Relaxed surfaces of ThSb2O7 (Imma)

Miller indices refer to the conventional cell with roughly a = 7.5 Å, b = 10.2 Å, c = 7.3 Å. A slab's termination, or an adsorbate's site, needn't be the most stable one. Unless it was free, the lattice is the bulk crystal's, which may come from another functional.

A (110) slab (56 O, 16 Sb and 8 Th atoms), relaxed in r2SCAN with the first 34 atoms held:
80
Lattice="7.2637 0 0 -0.0229 12.5679 0 0 0 27.5947" pbc="T T F"
O 7.184 2.02 11.673
O 3.541 8.304 11.673
O 4.158 2.247 11.842
O 0.515 8.531 11.842
Th 1.951 0.969 12.301
Sb 5.583 0.969 12.301
Sb 3.761 4.11 12.301
Sb 1.939 7.252 12.301
Th 5.571 7.252 12.301
Sb 0.118 10.394 12.301
O 3.364 5.974 12.759
O 6.985 12.258 12.759
O 0.338 6.201 12.928
O 3.958 12.485 12.928
O 2.335 3.297 13.371
O 5.956 9.581 13.371
O 5.058 4.182 13.797
O 1.415 10.466 13.797
O 5.658 1.382 14.223
O 2.015 7.666 14.223
O 1.909 1.111 14.667
O 5.529 7.395 14.667
O 0.195 3.615 14.836
O 3.815 9.899 14.836
Sb 2.015 3.024 15.294
Sb 5.647 3.024 15.294
Th 0.194 6.166 15.294
Sb 2.004 9.308 15.294
Sb 5.636 9.308 15.294
Th 3.814 12.45 15.294
O 3.836 2.432 15.753
O 0.193 8.716 15.753
O 2.122 4.936 15.922
O 5.742 11.22 15.922
O 5.435 0.367 8.01
O 5.184 9.72 8.212
O 1.275 3.398 8.489
O 3.57 5.629 8.554
O 0.233 11.864 8.599
O 5.528 3.468 8.795
O 1.832 9.648 8.785
O 0.024 5.731 9.027
Th 6.979 1.756 9.073
Sb 5.579 11.371 9.133
Sb 5.419 5.257 9.334
Th 3.647 8.537 9.291
Sb 1.825 4.979 9.368
Sb 1.878 11.437 9.478
O 3.735 11.08 9.807
O 1.889 0.781 9.922
O 5.347 7.129 9.93
O 2.02 6.692 10.368
O 5.627 0.361 10.464
O 6.208 10.269 10.703
O 2.451 3.965 10.862
O 5.248 4.927 11.241
O 1.631 11.169 11.359
O 5.533 4.798 16.235
O 2.005 10.933 16.358
O 2.537 8.09 16.72
O 6.154 1.885 16.858
O 1.47 2.724 17.134
O 5.1 9.1 17.215
O 0.128 5.979 17.593
O 3.757 12.227 17.781
O 0.919 0.125 17.952
Sb 5.663 5.183 18.13
Sb 3.682 8.082 18.253
Sb 2.153 11.233 18.256
Th 5.95 11.392 18.283
Sb 0.136 1.931 18.44
Th 1.904 4.662 18.537
O 4.04 4.371 18.6
O 5.23 6.98 18.712
O 0.621 10.322 18.913
O 6.752 3.852 18.953
O 2.549 6.857 19.127
O 3.455 9.89 19.065
O 6.138 0.728 19.31
O 1.479 2.6 19.624

A (011) slab (56 O, 16 Sb and 8 Th atoms), relaxed in r2SCAN with the first 22 atoms held:
80
Lattice="7.4029 0 0 0 12.4997 0 0 0 27.4336" pbc="T T F"
O 2.229 3.3 12.672
O 5.174 3.3 12.672
O 1.472 9.55 12.672
O 5.931 9.55 12.672
O 0 6.065 12.775
O 3.701 12.314 12.775
O 3.701 5.945 12.943
O 0 12.195 12.943
Th 1.851 0.959 13.717
Th 5.552 0.959 13.717
Sb 3.701 4.084 13.717
Th 1.851 7.209 13.717
Th 5.552 7.209 13.717
Sb 0 10.334 13.717
O 3.701 2.223 14.491
O 0 8.473 14.491
O 0 2.104 14.658
O 3.701 8.354 14.658
O 2.229 4.868 14.762
O 5.174 4.868 14.762
O 1.472 11.118 14.762
O 5.931 11.118 14.762
Sb 0.012 2.525 7.634
O 7.249 0.577 7.775
Th 6.05 11.465 8.538
O 1.523 2.76 8.832
O 5.934 2.877 8.848
O 2.24 8.757 8.828
O 4.242 0.109 8.898
O 2.917 7.52 8.877
O 5.198 9.445 8.88
O 7.182 6.773 8.997
O 0 9.804 10.237
O 3.704 3.704 10.324
Th 3.689 6.199 10.331
O 2.337 11.161 10.397
O 1.58 5.005 10.566
Sb 1.832 3.055 10.71
Sb 5.594 3.068 10.732
O 5.809 5.006 10.672
Sb 7.398 6.205 10.711
Sb 1.856 9.349 10.706
Sb 5.531 9.302 10.764
O 5.293 11.24 10.807
Sb 3.723 12.447 10.767
O 2.263 1.204 11.127
O 5.186 1.234 11.208
O 0.019 2.694 11.334
O 1.607 7.399 11.25
O 5.751 7.393 11.255
O 3.691 8.683 11.278
O 3.721 11.725 16.1
O 1.484 0.685 16.226
O 7.393 5.735 16.156
O 2.05 7.026 16.179
O 5.309 7.019 16.184
O 5.965 0.715 16.307
O 1.592 3.178 16.627
Sb 0.021 1.971 16.667
Sb 1.829 5.117 16.67
Sb 5.557 5.069 16.728
Sb 3.697 8.214 16.723
Sb 1.892 11.35 16.701
Sb 5.533 11.364 16.724
O 2.107 9.413 16.761
O 5.281 9.413 16.867
O 6.039 3.257 17.037
Th 7.39 8.22 17.103
O 0.003 10.714 17.11
O 3.702 4.614 17.197
O 3.48 7.645 18.436
O 0.54 1.809 18.536
O 1.497 4.973 18.554
O 5.941 5.661 18.605
O 6.618 6.899 18.557
O 2.232 11.542 18.585
O 5.225 11.658 18.601
Th 2.349 2.953 18.896
O 3.547 1.342 19.659
Sb 3.714 11.893 19.8

A (110) slab (56 O, 16 Sb and 8 Th atoms), relaxed in r2SCAN with the first 32 atoms held:
80
Lattice="7.2522 0 0 0 12.5877 0 0 0 27.1687" pbc="T T F"
O 1.916 5.216 11.673
O 5.542 11.51 11.673
O 3.23 2.481 11.842
O 6.856 8.775 11.842
Sb 1.813 1.207 12.301
Th 5.439 1.207 12.301
Sb 3.626 4.354 12.301
Th 1.813 7.501 12.301
Sb 5.439 7.501 12.301
Sb 0 10.648 12.301
O 4.022 6.226 12.759
O 0.396 12.52 12.759
O 5.337 3.491 12.928
O 1.71 9.785 12.928
O 3.23 0.378 13.371
O 6.856 6.672 13.371
O 1.103 2.295 13.797
O 4.729 8.589 13.797
O 3.23 4.213 14.223
O 6.856 10.506 14.223
O 5.337 1.099 14.667
O 1.71 7.393 14.667
O 0.396 4.658 14.836
O 4.022 10.952 14.836
Sb 3.626 0.237 15.294
Sb 1.813 3.384 15.294
Th 5.439 3.384 15.294
Sb 0 6.531 15.294
Th 1.813 9.678 15.294
Sb 5.439 9.678 15.294
O 3.23 2.109 15.753
O 6.856 8.403 15.753
O 4.223 4.773 7.889
O 0.589 11.092 7.88
O 0.029 5.777 8.396
O 3.661 12.078 8.404
O 0.658 0.672 8.577
O 4.269 6.962 8.578
O 1.622 3.21 9.027
O 5.246 9.503 9.042
Th 2.173 5.305 9.066
Th 5.8 11.594 9.071
Sb 5.567 5.456 9.172
Sb 1.945 11.747 9.171
O 2.396 9.844 9.266
O 6.033 3.568 9.368
Sb 0.079 2.242 9.511
Sb 3.698 8.534 9.508
O 5.752 1.115 10.017
O 2.115 7.413 10.022
O 4.105 4.791 10.444
O 0.492 11.07 10.442
O 2.521 0.211 10.765
O 6.144 6.509 10.763
O 0.371 2.201 11.409
O 3.99 8.496 11.407
O 5.522 5.754 15.919
O 1.936 12.077 16.007
O 0.33 2.531 16.37
O 4.077 8.96 16.505
O 6.273 10.815 16.727
O 2.59 4.337 16.811
O 4.201 0.033 17.169
O 0.402 6.224 17.311
O 1.943 9.847 17.591
O 5.595 3.549 17.658
O 3.021 6.931 17.718
Sb 1.925 5.394 18.236
Th 5.282 5.779 18.246
Sb 5.701 11.855 18.237
Sb 7.185 2.532 18.274
Th 2.098 11.99 18.326
Sb 3.611 8.761 18.43
O 1.474 1.548 18.743
O 5.907 1.174 18.752
O 5.346 7.832 18.834
O 0.455 4.287 19.081
O 0.085 11.506 19.133
O 4.246 10.99 19.157
O 3.36 5.037 19.421

A (110) slab (56 O, 16 Sb and 8 Th atoms), relaxed in r2SCAN with the first 32 atoms held:
80
Lattice="7.2522 0 0 0 12.5877 0 0 0 27.1687" pbc="T T F"
O 1.916 5.216 11.673
O 5.542 11.51 11.673
O 3.23 2.481 11.842
O 6.856 8.775 11.842
Sb 1.813 1.207 12.301
Th 5.439 1.207 12.301
Sb 3.626 4.354 12.301
Th 1.813 7.501 12.301
Sb 5.439 7.501 12.301
Sb 0 10.648 12.301
O 4.022 6.226 12.759
O 0.396 12.52 12.759
O 5.337 3.491 12.928
O 1.71 9.785 12.928
O 3.23 0.378 13.371
O 6.856 6.672 13.371
O 1.103 2.295 13.797
O 4.729 8.589 13.797
O 3.23 4.213 14.223
O 6.856 10.506 14.223
O 5.337 1.099 14.667
O 1.71 7.393 14.667
O 0.396 4.658 14.836
O 4.022 10.952 14.836
Sb 3.626 0.237 15.294
Sb 1.813 3.384 15.294
Th 5.439 3.384 15.294
Sb 0 6.531 15.294
Th 1.813 9.678 15.294
Sb 5.439 9.678 15.294
O 3.23 2.109 15.753
O 6.856 8.403 15.753
O 0.587 11.097 7.886
O 4.281 4.611 7.97
O 0.011 5.788 8.321
O 3.644 12.077 8.398
O 0.596 0.653 8.648
O 4.219 6.942 8.558
O 1.572 3.186 8.892
Th 2.159 5.286 9.037
O 5.223 9.52 9.031
Th 5.783 11.614 9.08
Sb 5.567 5.482 9.163
Sb 1.937 11.746 9.187
O 2.385 9.845 9.33
Sb 0.037 2.284 9.517
Sb 3.693 8.524 9.502
O 6.29 3.829 9.888
O 5.665 1.219 9.965
O 2.105 7.387 10.015
O 4.049 4.8 10.432
O 0.474 11.075 10.443
O 6.108 6.57 10.725
O 2.539 0.189 10.781
O 0.378 2.139 11.396
O 3.981 8.487 11.405
O 5.522 5.755 15.918
O 1.936 12.077 16.008
O 0.33 2.531 16.371
O 4.077 8.96 16.505
O 6.273 10.815 16.728
O 2.59 4.337 16.811
O 4.202 0.034 17.168
O 0.402 6.224 17.311
O 1.944 9.847 17.592
O 5.595 3.55 17.658
O 3.02 6.932 17.718
Sb 1.925 5.394 18.236
Th 5.282 5.779 18.246
Sb 5.702 11.856 18.237
Sb 7.185 2.533 18.274
Th 2.099 11.991 18.327
Sb 3.611 8.762 18.43
O 1.474 1.549 18.743
O 5.907 1.174 18.752
O 5.346 7.833 18.834
O 0.455 4.288 19.081
O 0.085 11.507 19.134
O 4.247 10.991 19.158
O 3.36 5.037 19.421

A (130) slab (56 O, 16 Sb and 8 Th atoms), relaxed in r2SCAN with the first 29 atoms held:
80
Lattice="7.2522 0 0 -3.6261 12.2156 0 0 0 28.014" pbc="T T F"
Sb 3.626 2.487 11.919
Sb -1.813 8.595 11.919
Th 1.813 8.595 11.919
O -3.23 12.157 12.122
O 3.23 0.63 12.437
O 1.71 6.296 12.492
O -1.103 10.277 12.69
O 5.337 2.043 12.889
O -0.396 7.709 12.943
O 4.022 8.397 13.259
Sb 0 5.852 13.461
Sb -1.813 11.96 13.461
Th 1.813 11.96 13.461
O 3.23 3.307 13.664
O 0.396 3.995 13.98
O 1.916 9.661 14.034
O 1.103 1.427 14.233
O 5.542 5.407 14.431
O -3.23 11.074 14.486
O -0.396 11.762 14.801
Sb 1.813 3.109 15.004
Th 5.439 3.109 15.004
Sb 3.626 9.217 15.004
O 0.396 6.671 15.207
O 3.23 7.36 15.522
O 5.337 0.81 15.577
O 2.523 4.791 15.775
O 3.23 2.223 16.028
O -1.916 8.772 15.974
O -0.095 8.858 7.347
O 4.29 1.91 7.565
O 1.642 11.458 8.247
O 1.526 3.493 8.478
O 2.531 10.643 8.657
Th 2.183 1.556 8.841
Sb 5.535 2.099 8.922
Sb 0.069 7.976 8.903
O 3.728 5.357 9.145
O -0.597 6.185 9.074
O -0.234 1.001 9.314
O -1.073 3.749 9.501
O -1.925 11.687 9.548
O 1.705 7.463 9.786
O 4.262 1.588 10.241
Th 1.759 4.987 10.153
Sb 5.262 5.367 10.298
Sb 3.658 11.326 10.392
O -0.385 8.904 10.546
O 3.984 9.458 10.832
O 1.985 2.692 10.905
O 4.673 7.031 11.088
O 1.914 10.943 11.317
O 4.02 4.303 11.403
O -0.49 5.184 11.598
O 0.386 2.755 16.382
Th -1.785 6.608 16.436
Sb 3.626 0.331 16.503
Sb 1.825 6.437 16.619
O 3.184 10.062 16.735
O -1.858 12.018 16.908
O 5.422 4.241 17.003
O 0.458 10.73 17.035
O 1.193 8.12 17.406
O 0.268 5.675 17.634
O 3.352 6.188 17.896
Sb 1.86 9.832 18.178
O 3.533 1.078 18.344
Th -1.72 9.987 18.271
Th 0.849 1.227 18.352
Sb -0.639 4.156 18.549
O -1.729 7.656 18.572
O 2.377 11.849 18.633
O 5.959 2.253 18.993
O 0.983 3.409 19.182
O 3.371 9.124 19.182
O 0.372 9.967 19.416
O -2.227 11.738 19.535
Sb 4.151 6.738 19.624
Sb 4.846 0.762 19.738
O 5.465 5.135 19.716

A (121) slab (42 O, 12 Sb and 6 Th atoms), relaxed in r2SCAN with the first 20 atoms held:
60
Lattice="7.2637 0 0 0.152 10.3622 0 0 0 25.6534" pbc="T T F"
O 1.491 0.963 11.441
O 7.213 9.263 11.629
O 4.186 9.175 11.898
O 3.891 2.026 11.961
Sb 2.08 2.774 11.993
Sb 5.712 2.774 11.993
O 0.269 3.521 12.026
Th 2.156 7.955 11.993
Sb 5.788 7.955 11.993
O 0.125 6.734 12.089
O 4.363 6.647 12.358
O 2.669 4.584 12.546
O 5.392 4.108 13.405
O 5.818 1.575 13.61
Th 3.89 0.209 13.809
O 2.069 2.053 13.816
Sb 3.966 5.39 13.809
O 5.863 8.728 13.802
O 2.114 9.206 14.007
O 2.541 6.673 14.212
O 2.832 4.132 7.482
O 0.423 7.559 7.567
O 3.994 8.176 7.753
O 5.634 5.817 8.115
Th 4.972 3.642 8.321
Sb 5.839 7.788 8.347
Sb 1.856 2.752 8.416
O 0.121 3.73 8.397
Sb 2.151 7.912 8.421
O 0.867 1.097 8.484
O 3.618 1.919 8.478
O 6.338 9.594 8.911
O 1.868 9.225 9.797
O 2.058 6.616 9.86
Sb 0.186 0.202 10.141
O 2.082 3.58 10.169
O 5.821 7.194 10.175
Th 0.191 5.222 10.324
O 6.137 1.583 10.469
O 5.414 4.112 10.518
O 5.29 6.158 15.019
O 3.576 4.131 15.244
O 0.608 4.07 15.292
O 0.425 7.328 15.376
Th 5.779 2.999 15.618
Sb 2.245 8.006 15.648
O 4.057 8.724 15.641
O 3.7 1.595 15.729
Sb 2.124 2.842 15.692
Sb 5.85 7.927 15.676
O 6.28 9.841 16.118
O 0.562 1.609 16.161
O 2.396 6.671 17.015
O 1.881 9.405 16.969
Sb 0.211 0.091 17.324
Th 0.586 5.422 17.314
O 6.143 4.099 17.383
O 6.27 7.228 17.425
O 2.033 3.603 17.458
O 6.996 0.584 18.993

A (121) slab (42 O, 12 Sb and 6 Th atoms), relaxed in r2SCAN with the first 20 atoms held:
60
Lattice="7.2637 0 0 0.152 10.3622 0 0 0 25.6534" pbc="T T F"
O 1.491 0.963 11.441
O 7.213 9.263 11.629
O 4.186 9.175 11.898
O 3.891 2.026 11.961
Sb 2.08 2.774 11.993
Sb 5.712 2.774 11.993
O 0.269 3.521 12.026
Th 2.156 7.955 11.993
Sb 5.788 7.955 11.993
O 0.125 6.734 12.089
O 4.363 6.647 12.358
O 2.669 4.584 12.546
O 5.392 4.108 13.405
O 5.818 1.575 13.61
Th 3.89 0.209 13.809
O 2.069 2.053 13.816
Sb 3.966 5.39 13.809
O 5.863 8.728 13.802
O 2.114 9.206 14.007
O 2.541 6.673 14.212
O 2.857 4.1 7.478
O 0.415 7.579 7.555
O 4.018 8.14 7.742
O 5.69 5.782 8.174
Th 4.991 3.612 8.321
Sb 5.85 7.782 8.345
Sb 1.873 2.736 8.425
O 0.137 3.707 8.395
Sb 2.155 7.917 8.409
O 0.878 1.085 8.482
O 3.63 1.898 8.513
O 6.34 9.591 8.926
O 1.873 9.22 9.808
O 2.042 6.62 9.859
Sb 0.188 0.195 10.137
O 2.084 3.582 10.173
O 5.812 7.199 10.181
Th 0.18 5.229 10.295
O 6.143 1.58 10.475
O 5.41 4.104 10.524
O 5.286 6.157 15.027
O 0.614 4.072 15.291
O 3.578 4.135 15.252
O 0.426 7.324 15.387
Th 5.783 3.002 15.604
Sb 2.249 8.006 15.644
O 4.059 8.728 15.648
O 3.706 1.599 15.732
Sb 2.129 2.84 15.683
Sb 5.849 7.929 15.668
O 6.28 9.843 16.12
O 0.565 1.611 16.166
O 2.404 6.671 17.013
O 1.883 9.4 16.973
Sb 0.215 0.089 17.318
Th 0.593 5.424 17.3
O 6.143 4.112 17.373
O 6.272 7.235 17.422
O 2.037 3.597 17.456
O 7.01 0.578 18.995

A (100) slab (84 O, 24 Sb and 12 Th atoms), relaxed in r2SCAN:
120
Lattice="10.1807 0 0 0 14.5045 0 0 0 26.7244" pbc="T T F"
O 1.097 12.299 7.646
O 3.994 12.299 7.646
O 5.765 9.086 7.895
O 9.506 9.086 7.895
O 2.545 9.533 7.943
O 7.636 14.204 8.032
Sb 0.356 10.649 8.124
Sb 4.734 10.649 8.124
O 6.426 11.31 8.91
O 8.845 11.31 8.91
O 1.308 3.537 9.256
O 3.783 3.537 9.256
O 6.402 3.665 9.301
O 8.87 3.665 9.301
Th 7.636 9.187 9.443
Sb 7.636 12.835 9.4
Th 7.636 1.728 9.46
Th 2.545 12.928 9.454
Th 2.545 5.329 9.725
Sb 2.545 2.188 9.832
O 1.169 10.683 9.845
O 3.921 10.683 9.845
O 1.271 0.663 9.878
O 3.819 0.663 9.878
Sb 2.545 9.228 9.907
Sb 7.636 4.971 9.973
O 6.33 6.53 9.984
O 8.941 6.53 9.984
O 1.232 7.747 9.997
O 3.858 7.747 9.997
O 6.199 14.051 9.991
O 9.072 14.051 9.991
O 6.245 8.878 11.345
O 9.026 8.878 11.345
O 7.636 11.932 11.268
Sb 0.023 0.087 11.426
Sb 5.067 0.087 11.426
Sb 5.15 7.194 11.437
Sb 10.121 7.194 11.437
O 1.177 12.939 11.355
O 3.913 12.939 11.355
O 6.205 1.712 11.459
O 9.066 1.712 11.459
O 1.109 5.545 11.525
O 3.981 5.545 11.525
O 2.545 2.754 11.653
O 2.545 9.945 11.704
O 7.636 4.588 11.831
O 6.297 14.046 12.847
O 8.974 14.046 12.847
O 1.244 0.451 12.893
O 3.846 0.451 12.893
O 1.221 7.677 12.874
O 3.87 7.677 12.874
O 6.35 6.889 13.026
O 8.921 6.889 13.026
Sb 7.636 12.653 13.117
Th 2.545 12.608 13.244
Sb 2.545 1.813 13.362
Th 7.636 1.813 13.362
Sb 2.545 9.065 13.362
Th 7.636 9.065 13.362
Th 2.545 5.523 13.48
Sb 7.636 5.478 13.607
O 6.35 11.241 13.699
O 8.921 11.241 13.699
O 1.244 3.175 13.832
O 3.846 3.175 13.832
O 6.297 4.084 13.878
O 8.974 4.084 13.878
O 1.221 10.453 13.851
O 3.87 10.453 13.851
O 7.636 13.543 14.893
O 2.545 8.185 15.02
O 2.545 0.872 15.071
O 1.109 12.586 15.2
O 3.981 12.586 15.2
O 6.205 1.914 15.265
O 9.066 1.914 15.265
Sb 0.023 3.539 15.299
Sb 5.067 3.539 15.299
Sb 5.15 10.936 15.287
Sb 10.121 10.936 15.287
O 1.177 5.192 15.37
O 3.913 5.192 15.37
O 6.245 9.252 15.379
O 9.026 9.252 15.379
O 7.636 6.199 15.456
O 6.199 4.08 16.733
O 9.072 4.08 16.733
O 1.232 10.384 16.727
O 3.858 10.384 16.727
O 6.33 11.601 16.74
O 8.941 11.601 16.74
O 1.271 2.963 16.846
O 3.819 2.963 16.846
Sb 2.545 8.903 16.818
Sb 7.636 13.159 16.751
Sb 2.545 1.438 16.892
O 1.169 7.448 16.88
O 3.921 7.448 16.88
Th 2.545 12.801 16.999
Th 7.636 1.898 17.264
Th 2.545 5.202 17.271
Sb 7.636 5.295 17.325
Th 7.636 8.944 17.281
O 6.402 14.465 17.423
O 8.87 14.465 17.423
O 1.308 0.09 17.469
O 3.783 0.09 17.469
O 6.426 6.82 17.815
O 8.845 6.82 17.815
Sb 0.356 7.481 18.6
Sb 4.734 7.481 18.6
O 7.636 3.927 18.693
O 2.545 8.598 18.782
O 5.765 9.044 18.83
O 9.506 9.044 18.83
O 1.097 5.832 19.078
O 3.994 5.832 19.078
